Relaxed structures from a DFT study of MoF3 adsorbed on Si-terminated hexagonal MoSi2(10-11)

They can include metastable forms and reference structures, such as a clean host or a free molecule. Learned potentials proposed many of the starting structures, and made any amorphous part.

A slab (F3Mo19Si42), relaxed in rev-vdW-DF2 with the first 27 atoms held:
64
Lattice="10.3614 0 0 -1.1248 10.3002 0 0 0 22.5" pbc="T T F"
Si 4.466 0.665 6
Si 9.451 2.389 6.018
Si 7.545 4.098 6
Si 2.169 5.822 6.018
Si 0.262 7.532 6
Si 5.248 9.255 6.018
Si 1.502 1.751 6.596
Si 4.58 5.184 6.596
Si 7.659 8.617 6.596
Si 7.383 1.099 7.139
Mo 5.476 2.832 7.148
Si 0.1 4.532 7.139
Mo 8.555 6.265 7.148
Si 3.179 7.965 7.139
Mo 1.273 9.699 7.148
Mo 9.818 0.487 7.717
Mo 2.536 3.92 7.717
Mo 5.614 7.354 7.717
Si 3.408 1.566 8.296
Mo 8.417 3.292 8.287
Si 6.487 4.999 8.296
Mo 1.134 6.726 8.287
Si -0.796 8.433 8.296
Mo 4.213 10.159 8.287
Si 0.491 2.657 8.839
Si 3.57 6.09 8.839
Si 6.649 9.524 8.839
Si 1.386 0.374 9.385
Si 6.368 2.092 9.42
Si 4.477 3.8 9.365
Si 9.45 5.54 9.434
Si 7.552 7.244 9.357
Si 2.15 8.978 9.427
Si 8.778 1.482 10.085
Si 1.49 4.904 10.078
Si 4.547 8.346 10.077
Mo 2.34 2.562 10.485
Si 7.386 4.261 10.543
Mo 5.4 5.981 10.511
Mo 8.512 9.425 10.459
Si 4.283 0.82 10.601
Si 0.058 7.692 10.622
Mo 2.474 7.054 11.119
Mo 6.718 0.183 11.18
Mo 9.818 3.608 11.214
Mo 5.293 3.019 11.586
Mo 8.312 6.505 11.582
Mo 1.061 9.923 11.628
Si 0.331 1.27 11.843
Si 3.452 4.696 11.831
Si 6.456 8.138 11.81
Si 7.69 2.407 12.238
Si 0.298 5.824 12.318
Si 3.464 9.237 12.267
Si 3.242 1.733 12.812
Si 1.512 3.504 12.845
Si 6.457 5.055 12.751
Si 4.41 6.9 12.804
Si 9.37 8.607 12.823
Si 7.628 10.276 12.81
Mo 2.597 5.679 13.989
F 0.432 6.033 14.046
F 2.384 7.401 14.801
F 3.687 4.607 15.059

A slab (F3Mo19Si42), relaxed in rev-vdW-DF2 with the first 27 atoms held:
64
Lattice="10.3614 0 0 -1.1248 10.3002 0 0 0 22.5" pbc="T T F"
Si 4.466 0.665 6
Si 9.451 2.389 6.018
Si 7.545 4.098 6
Si 2.169 5.822 6.018
Si 0.262 7.532 6
Si 5.248 9.255 6.018
Si 1.502 1.751 6.596
Si 4.58 5.184 6.596
Si 7.659 8.617 6.596
Si 7.383 1.099 7.139
Mo 5.476 2.832 7.148
Si 0.1 4.532 7.139
Mo 8.555 6.265 7.148
Si 3.179 7.965 7.139
Mo 1.273 9.699 7.148
Mo 9.818 0.487 7.717
Mo 2.536 3.92 7.717
Mo 5.614 7.354 7.717
Si 3.408 1.566 8.296
Mo 8.417 3.292 8.287
Si 6.487 4.999 8.296
Mo 1.134 6.726 8.287
Si -0.796 8.433 8.296
Mo 4.213 10.159 8.287
Si 0.491 2.657 8.839
Si 3.57 6.09 8.839
Si 6.649 9.524 8.839
Si 1.38 0.379 9.369
Si 4.462 3.794 9.384
Si 9.444 5.554 9.428
Si 7.544 7.239 9.381
Si 2.147 8.957 9.435
Si 6.377 2.104 9.454
Si 8.746 1.517 10.119
Si 1.512 4.926 10.083
Si 4.559 8.312 10.08
Mo 2.383 2.556 10.489
Mo 5.427 5.957 10.47
Mo 8.441 9.446 10.512
Si 4.239 0.787 10.585
Si 7.37 4.223 10.604
Si 0.056 7.729 10.596
Mo 6.657 0.16 11.124
Mo 9.842 3.666 11.141
Mo 2.517 7.057 11.209
Mo 8.337 6.487 11.616
Mo 1.004 9.935 11.598
Mo 5.346 3.008 11.691
Si 0.276 1.306 11.849
Si 3.442 4.686 11.819
Si 6.439 8.119 11.863
Si 0.395 5.902 12.237
Si 3.366 9.258 12.358
Si 1.536 3.488 12.834
Si 6.26 5.215 12.808
Si 4.571 6.875 12.815
Si 9.346 8.617 12.846
Si 8.667 0.122 12.874
Si 3.149 1.701 12.854
Si 8.082 3.073 12.858
Mo 6.424 1.322 13.364
F 3.681 9.474 13.969
F 8.499 3.624 14.345
F 6.018 1.255 15.204

A slab (F3Mo19Si42), relaxed in rev-vdW-DF2 with the first 27 atoms held:
64
Lattice="10.3614 0 0 -1.1248 10.3002 0 0 0 22.5" pbc="T T F"
Si 4.466 0.665 6
Si 9.451 2.389 6.018
Si 7.545 4.098 6
Si 2.169 5.822 6.018
Si 0.262 7.532 6
Si 5.248 9.255 6.018
Si 1.502 1.751 6.596
Si 4.58 5.184 6.596
Si 7.659 8.617 6.596
Si 7.383 1.099 7.139
Mo 5.476 2.832 7.148
Si 0.1 4.532 7.139
Mo 8.555 6.265 7.148
Si 3.179 7.965 7.139
Mo 1.273 9.699 7.148
Mo 9.818 0.487 7.717
Mo 2.536 3.92 7.717
Mo 5.614 7.354 7.717
Si 3.408 1.566 8.296
Mo 8.417 3.292 8.287
Si 6.487 4.999 8.296
Mo 1.134 6.726 8.287
Si -0.796 8.433 8.296
Mo 4.213 10.159 8.287
Si 0.491 2.657 8.839
Si 3.57 6.09 8.839
Si 6.649 9.524 8.839
Si 1.384 0.373 9.378
Si 6.367 2.101 9.436
Si 4.467 3.804 9.359
Si 9.435 5.538 9.438
Si 7.55 7.232 9.385
Si 2.161 8.985 9.424
Si 8.777 1.473 10.097
Si 1.467 4.928 10.1
Si 4.576 8.361 10.083
Mo 2.315 2.564 10.493
Mo 5.415 5.994 10.475
Mo 8.504 9.412 10.473
Si 4.274 0.854 10.583
Si 7.343 4.253 10.614
Si 0.055 7.689 10.585
Mo 6.722 0.2 11.217
Mo 9.782 3.626 11.221
Mo 2.496 7.083 11.153
Mo 5.237 3.066 11.581
Mo 8.342 6.473 11.632
Mo 1.056 9.918 11.616
Si 3.406 4.767 11.793
Si 6.479 8.13 11.816
Si 0.304 1.271 11.866
Si 3.465 9.296 12.231
Si 7.581 2.403 12.389
Si 0.453 5.978 12.366
Si 6.24 5.176 12.827
Si 4.545 6.899 12.838
Si 9.401 8.583 12.827
Si 7.667 10.268 12.825
Si 3.312 1.666 12.851
Si 1.732 3.445 12.92
Mo 9.827 4.087 13.704
F 7.729 2.744 14.023
F -0.203 2.66 14.925
F 9.147 5.429 14.874

A slab (F3Mo19Si42), relaxed in rev-vdW-DF2 with the first 27 atoms held:
64
Lattice="10.3614 0 0 -1.1248 10.3002 0 0 0 22.5" pbc="T T F"
Si 4.466 0.665 6
Si 9.451 2.389 6.018
Si 7.545 4.098 6
Si 2.169 5.822 6.018
Si 0.262 7.532 6
Si 5.248 9.255 6.018
Si 1.502 1.751 6.596
Si 4.58 5.184 6.596
Si 7.659 8.617 6.596
Si 7.383 1.099 7.139
Mo 5.476 2.832 7.148
Si 0.1 4.532 7.139
Mo 8.555 6.265 7.148
Si 3.179 7.965 7.139
Mo 1.273 9.699 7.148
Mo 9.818 0.487 7.717
Mo 2.536 3.92 7.717
Mo 5.614 7.354 7.717
Si 3.408 1.566 8.296
Mo 8.417 3.292 8.287
Si 6.487 4.999 8.296
Mo 1.134 6.726 8.287
Si -0.796 8.433 8.296
Mo 4.213 10.159 8.287
Si 0.491 2.657 8.839
Si 3.57 6.09 8.839
Si 6.649 9.524 8.839
Si 1.386 0.371 9.379
Si 6.362 2.094 9.43
Si 4.474 3.803 9.371
Si 9.443 5.543 9.434
Si 7.552 7.24 9.374
Si 2.154 8.988 9.422
Si 8.77 1.471 10.077
Si 1.469 4.913 10.094
Si 4.556 8.347 10.072
Mo 2.341 2.568 10.478
Mo 5.41 5.993 10.499
Mo 8.517 9.416 10.462
Si 4.283 0.83 10.605
Si 7.369 4.268 10.568
Si 0.075 7.678 10.622
Mo 2.507 7.058 11.09
Mo 6.718 0.176 11.183
Mo 9.794 3.601 11.18
Mo 5.265 3.042 11.608
Mo 8.339 6.502 11.623
Mo 1.062 9.93 11.62
Si 0.314 1.263 11.828
Si 3.392 4.708 11.82
Si 6.434 8.103 11.838
Si 7.671 2.401 12.231
Si 3.47 9.235 12.248
Si 0.369 5.785 12.323
Si 3.226 1.737 12.823
Si 1.445 3.455 12.832
Si 6.393 5.123 12.772
Si 4.399 6.876 12.844
Si 9.407 8.609 12.825
Si 7.622 10.249 12.809
Mo 2.304 5.764 14.028
F 1.946 7.589 14.411
F 3.473 4.534 14.865
F 1.079 5.421 15.454

A slab (F3Mo19Si42), relaxed in rev-vdW-DF2 with the first 27 atoms held:
64
Lattice="10.3614 0 0 -1.1248 10.3002 0 0 0 22.5" pbc="T T F"
Si 4.466 0.665 6
Si 9.451 2.389 6.018
Si 7.545 4.098 6
Si 2.169 5.822 6.018
Si 0.262 7.532 6
Si 5.248 9.255 6.018
Si 1.502 1.751 6.596
Si 4.58 5.184 6.596
Si 7.659 8.617 6.596
Si 7.383 1.099 7.139
Mo 5.476 2.832 7.148
Si 0.1 4.532 7.139
Mo 8.555 6.265 7.148
Si 3.179 7.965 7.139
Mo 1.273 9.699 7.148
Mo 9.818 0.487 7.717
Mo 2.536 3.92 7.717
Mo 5.614 7.354 7.717
Si 3.408 1.566 8.296
Mo 8.417 3.292 8.287
Si 6.487 4.999 8.296
Mo 1.134 6.726 8.287
Si -0.796 8.433 8.296
Mo 4.213 10.159 8.287
Si 0.491 2.657 8.839
Si 3.57 6.09 8.839
Si 6.649 9.524 8.839
Si 1.386 0.374 9.385
Si 6.368 2.091 9.42
Si 4.477 3.8 9.364
Si 9.45 5.54 9.434
Si 7.552 7.244 9.357
Si 2.15 8.977 9.427
Si 8.778 1.482 10.085
Si 1.491 4.904 10.078
Si 4.547 8.346 10.077
Mo 2.341 2.562 10.485
Si 7.386 4.261 10.543
Mo 5.4 5.981 10.511
Mo 8.512 9.425 10.459
Si 4.283 0.82 10.601
Si 0.058 7.692 10.622
Mo 2.474 7.054 11.119
Mo 6.718 0.183 11.18
Mo 9.818 3.608 11.213
Mo 5.293 3.019 11.585
Mo 8.313 6.505 11.583
Mo 1.061 9.923 11.628
Si 0.33 1.27 11.844
Si 3.452 4.695 11.831
Si 6.456 8.138 11.81
Si 7.69 2.407 12.238
Si 0.298 5.822 12.318
Si 3.465 9.237 12.267
Si 3.243 1.733 12.812
Si 1.512 3.503 12.845
Si 6.457 5.055 12.751
Si 4.411 6.899 12.805
Si 9.371 8.607 12.823
Si 7.629 10.276 12.81
Mo 2.596 5.68 13.987
F 0.43 6.032 14.046
F 2.381 7.402 14.798
F 3.684 4.605 15.056

A slab (F3Mo19Si42), relaxed in rev-vdW-DF2 with the first 27 atoms held:
64
Lattice="10.3614 0 0 -1.1248 10.3002 0 0 0 22.5" pbc="T T F"
Si 4.466 0.665 6
Si 9.451 2.389 6.018
Si 7.545 4.098 6
Si 2.169 5.822 6.018
Si 0.262 7.532 6
Si 5.248 9.255 6.018
Si 1.502 1.751 6.596
Si 4.58 5.184 6.596
Si 7.659 8.617 6.596
Si 7.383 1.099 7.139
Mo 5.476 2.832 7.148
Si 0.1 4.532 7.139
Mo 8.555 6.265 7.148
Si 3.179 7.965 7.139
Mo 1.273 9.699 7.148
Mo 9.818 0.487 7.717
Mo 2.536 3.92 7.717
Mo 5.614 7.354 7.717
Si 3.408 1.566 8.296
Mo 8.417 3.292 8.287
Si 6.487 4.999 8.296
Mo 1.134 6.726 8.287
Si -0.796 8.433 8.296
Mo 4.213 10.159 8.287
Si 0.491 2.657 8.839
Si 3.57 6.09 8.839
Si 6.649 9.524 8.839
Si 1.386 0.37 9.372
Si 6.363 2.096 9.431
Si 4.465 3.81 9.37
Si 9.441 5.536 9.431
Si 7.54 7.235 9.376
Si 2.168 8.984 9.421
Si 8.764 1.465 10.098
Si 1.466 4.922 10.058
Si 4.59 8.348 10.079
Mo 2.299 2.557 10.504
Mo 5.474 5.982 10.53
Mo 8.51 9.408 10.465
Si 4.266 0.831 10.576
Si 0.066 7.679 10.55
Si 7.32 4.245 10.681
Mo 9.77 3.618 11.127
Mo 2.533 7.08 11.117
Mo 6.728 0.178 11.224
Mo 5.173 3.03 11.603
Mo 1.063 9.913 11.603
Mo 8.464 6.48 11.661
Si 6.494 8.098 11.815
Si 0.304 1.265 11.864
Si 3.223 4.677 11.865
Si 3.47 9.327 12.251
Si 7.534 2.375 12.361
Si 0.639 6.233 12.471
Si 3.139 1.721 12.843
Si 4.463 6.943 12.835
Si 9.415 8.649 12.806
Si 7.666 10.283 12.811
Si 1.394 3.513 12.967
Si 5.615 4.94 13.052
Mo 9.443 4.687 13.401
F 7.956 2.717 13.95
F 6.944 5.249 14.022
F 9.541 4.687 15.3
